Relaxed structures from a DFT study of these cases:
- I in place of one Cu atom 2.5 Å below the Cu(110) surface
- I in place of one Cu atom 3.7 Å below the Cu(110) surface

They can include metastable forms, forms that only their symmetry keeps from distorting, and reference structures, such as a clean host or a free molecule. Many lattices were held, and may come from another functional. Learned potentials proposed many of the starting structures, and made any amorphous part.

A slab (53 Cu and 1 I atoms), relaxed in rev-vdW-DF2 with the first 18 atoms held:
54
Lattice="7.6515 0 0 -2.5505 7.2139 0 0 0 23.7" pbc="T T F"
Cu 0 0 5.5
Cu 3.401 1.202 5.5
Cu -0.85 2.405 5.5
Cu 2.551 3.607 5.5
Cu -1.7 4.809 5.5
Cu 1.7 6.012 5.5
Cu 5.526 0.601 6.775
Cu 1.275 1.803 6.775
Cu 4.676 3.006 6.775
Cu 0.425 4.208 6.775
Cu 3.826 5.41 6.775
Cu -0.425 6.613 6.775
Cu 0 0 8.05
Cu 3.401 1.202 8.05
Cu -0.85 2.405 8.05
Cu 2.551 3.607 8.05
Cu -1.7 4.809 8.05
Cu 1.7 6.012 8.05
Cu 5.526 0.602 9.334
Cu 1.276 1.805 9.323
Cu 4.672 3.005 9.322
Cu 0.427 4.209 9.323
Cu 3.826 5.411 9.326
Cu -0.425 6.611 9.322
Cu -0.001 0.003 10.615
Cu 3.398 1.198 10.613
Cu -0.85 2.405 10.61
Cu 2.551 3.607 10.609
Cu -1.698 4.808 10.61
Cu 1.698 6.015 10.613
Cu 5.528 0.601 11.896
Cu 1.269 1.8 11.879
Cu 4.682 3.005 11.873
Cu 0.424 4.209 11.883
Cu 3.827 5.417 11.876
Cu -0.431 6.616 11.88
Cu 2.539 3.604 13.139
Cu -1.695 4.827 13.147
Cu 0.012 0.004 13.217
Cu 3.388 1.203 13.171
Cu -0.824 2.412 13.179
Cu 1.686 5.998 13.177
Cu 5.552 0.594 14.392
Cu 4.675 3.026 14.408
Cu 3.837 5.417 14.428
Cu 1.272 1.789 14.474
Cu 0.417 4.205 14.502
Cu -0.437 6.62 14.461
Cu 2.554 3.628 15.597
Cu 5.946 4.793 15.591
Cu 3.388 1.235 15.658
Cu 6.788 2.383 15.678
Cu 1.71 6.027 15.666
I 5.391 0.788 17.354

A slab (53 Cu and 1 I atoms), relaxed in rev-vdW-DF2 with the first 18 atoms held:
54
Lattice="7.6515 0 0 -2.5505 7.2139 0 0 0 23.7" pbc="T T F"
Cu 0 0 5.5
Cu 3.401 1.202 5.5
Cu -0.85 2.405 5.5
Cu 2.551 3.607 5.5
Cu -1.7 4.809 5.5
Cu 1.7 6.012 5.5
Cu 5.526 0.601 6.775
Cu 1.275 1.803 6.775
Cu 4.676 3.006 6.775
Cu 0.425 4.208 6.775
Cu 3.826 5.41 6.775
Cu -0.425 6.613 6.775
Cu 0 0 8.05
Cu 3.401 1.202 8.05
Cu -0.85 2.405 8.05
Cu 2.551 3.607 8.05
Cu -1.7 4.809 8.05
Cu 1.7 6.012 8.05
Cu 5.524 0.602 9.325
Cu 1.276 1.804 9.326
Cu 4.676 3.006 9.323
Cu 0.427 4.207 9.32
Cu 3.824 5.41 9.335
Cu -0.426 6.613 9.325
Cu 3.401 1.203 10.612
Cu 6.8 2.406 10.61
Cu 2.548 3.608 10.612
Cu -1.698 4.812 10.611
Cu 1.697 6.01 10.613
Cu -2.55 7.212 10.615
Cu 5.534 0.596 11.878
Cu 1.268 1.798 11.879
Cu 4.673 3.01 11.874
Cu 0.421 4.207 11.878
Cu 3.832 5.416 11.892
Cu -0.43 6.616 11.883
Cu 3.389 1.199 13.141
Cu -0.838 2.397 13.145
Cu 0.025 0.011 13.236
Cu 2.53 3.608 13.176
Cu -1.695 4.82 13.172
Cu 1.696 6.007 13.169
Cu 5.544 0.61 14.423
Cu 4.68 2.996 14.411
Cu 3.833 5.431 14.4
Cu 1.276 1.805 14.466
Cu 0.404 4.223 14.483
Cu -0.425 6.602 14.469
Cu 3.423 1.189 15.59
Cu 6.79 2.428 15.587
Cu 2.537 3.568 15.674
Cu 5.919 4.823 15.677
Cu 1.713 6.024 15.665
I 3.823 5.165 17.363

A slab (53 Cu and 1 I atoms), relaxed in rev-vdW-DF2 with the first 18 atoms held:
54
Lattice="7.6515 0 0 -2.5505 7.2139 0 0 0 23.7" pbc="T T F"
Cu 0 0 5.5
Cu 3.401 1.202 5.5
Cu -0.85 2.405 5.5
Cu 2.551 3.607 5.5
Cu -1.7 4.809 5.5
Cu 1.7 6.012 5.5
Cu 5.526 0.601 6.775
Cu 1.275 1.803 6.775
Cu 4.676 3.006 6.775
Cu 0.425 4.208 6.775
Cu 3.826 5.41 6.775
Cu -0.425 6.613 6.775
Cu 0 0 8.05
Cu 3.401 1.202 8.05
Cu -0.85 2.405 8.05
Cu 2.551 3.607 8.05
Cu -1.7 4.809 8.05
Cu 1.7 6.012 8.05
Cu 5.526 0.603 9.323
Cu 1.275 1.803 9.327
Cu 4.674 3.005 9.323
Cu 0.428 4.209 9.322
Cu 3.825 5.408 9.323
Cu -0.425 6.611 9.334
Cu 3.403 1.199 10.614
Cu 6.799 2.407 10.61
Cu 2.55 3.607 10.609
Cu 5.95 4.809 10.611
Cu 1.702 6.015 10.614
Cu 5.101 7.21 10.615
Cu 5.531 0.598 11.88
Cu 1.273 1.796 11.877
Cu 4.677 3.005 11.884
Cu 0.418 4.209 11.874
Cu 3.832 5.414 11.879
Cu -0.429 6.613 11.897
Cu 6.795 2.387 13.148
Cu 2.56 3.609 13.139
Cu 3.413 1.216 13.178
Cu 5.924 4.803 13.181
Cu 1.712 6.011 13.171
Cu 5.089 7.211 13.218
Cu 1.263 1.799 14.429
Cu 0.425 4.188 14.41
Cu -0.45 6.62 14.393
Cu 5.535 0.594 14.46
Cu 4.683 3.01 14.502
Cu 3.828 5.425 14.473
Cu -0.849 2.423 15.592
Cu 2.547 3.59 15.598
Cu 3.391 1.188 15.667
Cu -1.688 4.835 15.68
Cu 1.713 5.979 15.659
I -0.283 6.427 17.365

A slab (53 Cu and 1 I atoms), relaxed in rev-vdW-DF2 with the first 18 atoms held:
54
Lattice="7.6515 0 0 -2.5505 7.2139 0 0 0 23.7" pbc="T T F"
Cu 0 0 5.5
Cu 3.401 1.202 5.5
Cu -0.85 2.405 5.5
Cu 2.551 3.607 5.5
Cu -1.7 4.809 5.5
Cu 1.7 6.012 5.5
Cu 5.526 0.601 6.775
Cu 1.275 1.803 6.775
Cu 4.676 3.006 6.775
Cu 0.425 4.208 6.775
Cu 3.826 5.41 6.775
Cu -0.425 6.613 6.775
Cu 0 0 8.05
Cu 3.401 1.202 8.05
Cu -0.85 2.405 8.05
Cu 2.551 3.607 8.05
Cu -1.7 4.809 8.05
Cu 1.7 6.012 8.05
Cu 5.527 0.601 9.326
Cu 1.278 1.804 9.324
Cu 4.676 3.006 9.323
Cu 0.425 4.208 9.333
Cu 3.826 5.409 9.323
Cu -0.428 6.611 9.324
Cu 3.401 1.201 10.605
Cu -0.848 2.413 10.613
Cu 2.551 3.61 10.616
Cu 5.95 4.804 10.616
Cu 1.699 6.003 10.613
Cu -2.55 7.212 10.605
Cu 5.527 0.601 11.878
Cu 1.264 1.812 11.868
Cu 4.678 3.004 11.88
Cu 0.426 4.208 11.928
Cu 3.823 5.408 11.88
Cu -0.414 6.6 11.868
Cu 3.406 1.206 13.133
Cu 5.097 7.206 13.133
Cu 6.783 2.407 13.177
Cu 2.53 3.615 13.166
Cu -1.682 4.796 13.166
Cu 1.721 6.008 13.177
Cu 1.268 1.804 14.392
Cu -0.418 6.606 14.392
Cu 5.527 0.604 14.49
Cu 4.657 3.021 14.474
Cu 3.843 5.394 14.473
Cu 0.034 0.009 15.588
Cu 3.364 1.192 15.587
Cu -0.817 2.423 15.629
Cu 2.497 3.589 15.621
Cu -1.65 4.826 15.621
Cu 1.673 6 15.63
I 0.421 4.22 17.275

A slab (53 Cu and 1 I atoms), relaxed in rev-vdW-DF2 with the first 18 atoms held:
54
Lattice="7.6515 0 0 -2.5505 7.2139 0 0 0 23.7" pbc="T T F"
Cu 0 0 5.5
Cu 3.401 1.202 5.5
Cu -0.85 2.405 5.5
Cu 2.551 3.607 5.5
Cu -1.7 4.809 5.5
Cu 1.7 6.012 5.5
Cu 5.526 0.601 6.775
Cu 1.275 1.803 6.775
Cu 4.676 3.006 6.775
Cu 0.425 4.208 6.775
Cu 3.826 5.41 6.775
Cu -0.425 6.613 6.775
Cu 0 0 8.05
Cu 3.401 1.202 8.05
Cu -0.85 2.405 8.05
Cu 2.551 3.607 8.05
Cu -1.7 4.809 8.05
Cu 1.7 6.012 8.05
Cu 5.523 0.61 9.333
Cu 1.272 1.81 9.326
Cu 4.68 3.007 9.342
Cu 0.421 4.206 9.342
Cu 3.829 5.404 9.328
Cu -0.422 6.603 9.332
Cu 5.1 7.213 10.527
Cu 3.387 1.215 10.61
Cu -0.854 2.413 10.643
Cu 2.551 3.606 10.605
Cu 5.954 4.799 10.643
Cu 1.717 5.998 10.61
Cu 5.401 0.616 11.884
Cu 1.355 1.894 11.889
Cu 3.746 5.318 11.895
Cu -0.298 6.594 11.878
Cu 4.656 2.995 11.955
Cu 0.446 4.217 11.954
I -2.543 7.212 13.208
Cu 3.403 1.198 13.297
Cu -0.874 2.478 13.259
Cu 2.548 3.604 13.288
Cu -1.67 4.732 13.259
Cu 1.692 6.012 13.298
Cu 4.67 3.002 14.601
Cu 0.432 4.21 14.609
Cu 5.471 0.615 14.748
Cu 1.302 1.853 14.75
Cu 3.798 5.358 14.734
Cu -0.369 6.597 14.766
Cu 3.397 1.226 15.829
Cu 6.792 2.408 15.81
Cu 2.555 3.608 15.826
Cu 5.953 4.801 15.81
Cu 1.715 5.989 15.829
Cu 5.094 7.211 16.02

A slab (53 Cu and 1 I atoms), relaxed in rev-vdW-DF2 with the first 18 atoms held:
54
Lattice="7.6515 0 0 -2.5505 7.2139 0 0 0 23.7" pbc="T T F"
Cu 0 0 5.5
Cu 3.401 1.202 5.5
Cu -0.85 2.405 5.5
Cu 2.551 3.607 5.5
Cu -1.7 4.809 5.5
Cu 1.7 6.012 5.5
Cu 5.526 0.601 6.775
Cu 1.275 1.803 6.775
Cu 4.676 3.006 6.775
Cu 0.425 4.208 6.775
Cu 3.826 5.41 6.775
Cu -0.425 6.613 6.775
Cu 0 0 8.05
Cu 3.401 1.202 8.05
Cu -0.85 2.405 8.05
Cu 2.551 3.607 8.05
Cu -1.7 4.809 8.05
Cu 1.7 6.012 8.05
Cu 5.527 0.603 9.31
Cu 1.275 1.801 9.338
Cu 4.68 3.007 9.348
Cu 0.423 4.204 9.321
Cu 3.834 5.409 9.303
Cu -0.432 6.61 9.333
Cu 0.019 0.001 10.607
Cu 3.377 1.206 10.623
Cu -0.829 2.412 10.626
Cu 2.541 3.594 10.615
Cu -1.675 4.817 10.631
Cu 1.686 5.994 10.59
Cu 5.473 0.633 11.767
Cu 3.808 5.345 11.775
Cu 1.285 1.804 11.924
Cu 4.696 3.006 11.938
Cu 0.439 4.199 11.909
Cu -0.4 6.628 11.91
Cu 3.458 1.242 13.231
Cu 6.79 2.416 13.228
Cu 2.634 3.617 13.212
Cu 5.941 4.778 13.226
Cu 1.695 6.011 13.167
I 4.218 6.913 13.824
Cu 0.473 4.228 14.416
Cu -0.391 6.646 14.446
Cu 1.324 1.837 14.465
Cu 4.777 2.99 14.763
Cu 2.53 3.638 15.704
Cu 3.301 1.183 15.759
Cu -0.596 2.535 15.828
Cu -1.468 4.886 15.806
Cu 1.554 5.974 15.809
Cu 0.574 0.215 16.258
Cu 5.627 0.655 16.308
Cu 3.922 5.539 16.381

A slab (53 Cu and 1 I atoms), relaxed in rev-vdW-DF2 with the first 18 atoms held:
54
Lattice="7.6515 0 0 -2.5505 7.2139 0 0 0 23.7" pbc="T T F"
Cu 0 0 5.5
Cu 3.401 1.202 5.5
Cu -0.85 2.405 5.5
Cu 2.551 3.607 5.5
Cu -1.7 4.809 5.5
Cu 1.7 6.012 5.5
Cu 5.526 0.601 6.775
Cu 1.275 1.803 6.775
Cu 4.676 3.006 6.775
Cu 0.425 4.208 6.775
Cu 3.826 5.41 6.775
Cu -0.425 6.613 6.775
Cu 0 0 8.05
Cu 3.401 1.202 8.05
Cu -0.85 2.405 8.05
Cu 2.551 3.607 8.05
Cu -1.7 4.809 8.05
Cu 1.7 6.012 8.05
Cu 5.534 0.59 9.325
Cu 1.275 1.804 9.268
Cu 4.668 3.017 9.325
Cu 0.422 4.216 9.344
Cu 3.826 5.41 9.317
Cu -0.422 6.605 9.344
Cu 3.488 1.184 10.586
Cu 6.714 2.423 10.586
Cu 2.604 3.676 10.586
Cu 5.942 4.804 10.647
Cu 1.709 6.017 10.647
Cu 5.047 7.145 10.586
Cu 5.53 0.592 11.953
Cu 4.672 3.015 11.953
Cu 0.397 4.29 11.963
Cu 3.826 5.41 11.962
Cu -0.397 6.531 11.963
I 1.275 1.804 12.094
Cu 3.551 1.189 13.348
Cu 6.651 2.418 13.348
Cu 2.642 3.706 13.343
Cu 5.934 4.804 13.269
Cu 1.717 6.017 13.269
Cu 5.009 7.115 13.344
Cu 0.422 4.207 14.61
Cu -0.422 6.614 14.61
Cu 5.542 0.584 14.677
Cu 4.66 3.023 14.677
Cu 3.826 5.41 14.682
Cu 1.275 1.803 14.875
Cu 3.429 1.188 15.826
Cu 6.773 2.418 15.826
Cu 2.556 3.631 15.829
Cu -1.685 4.813 15.778
Cu 1.685 6.008 15.778
Cu 5.095 7.19 15.829
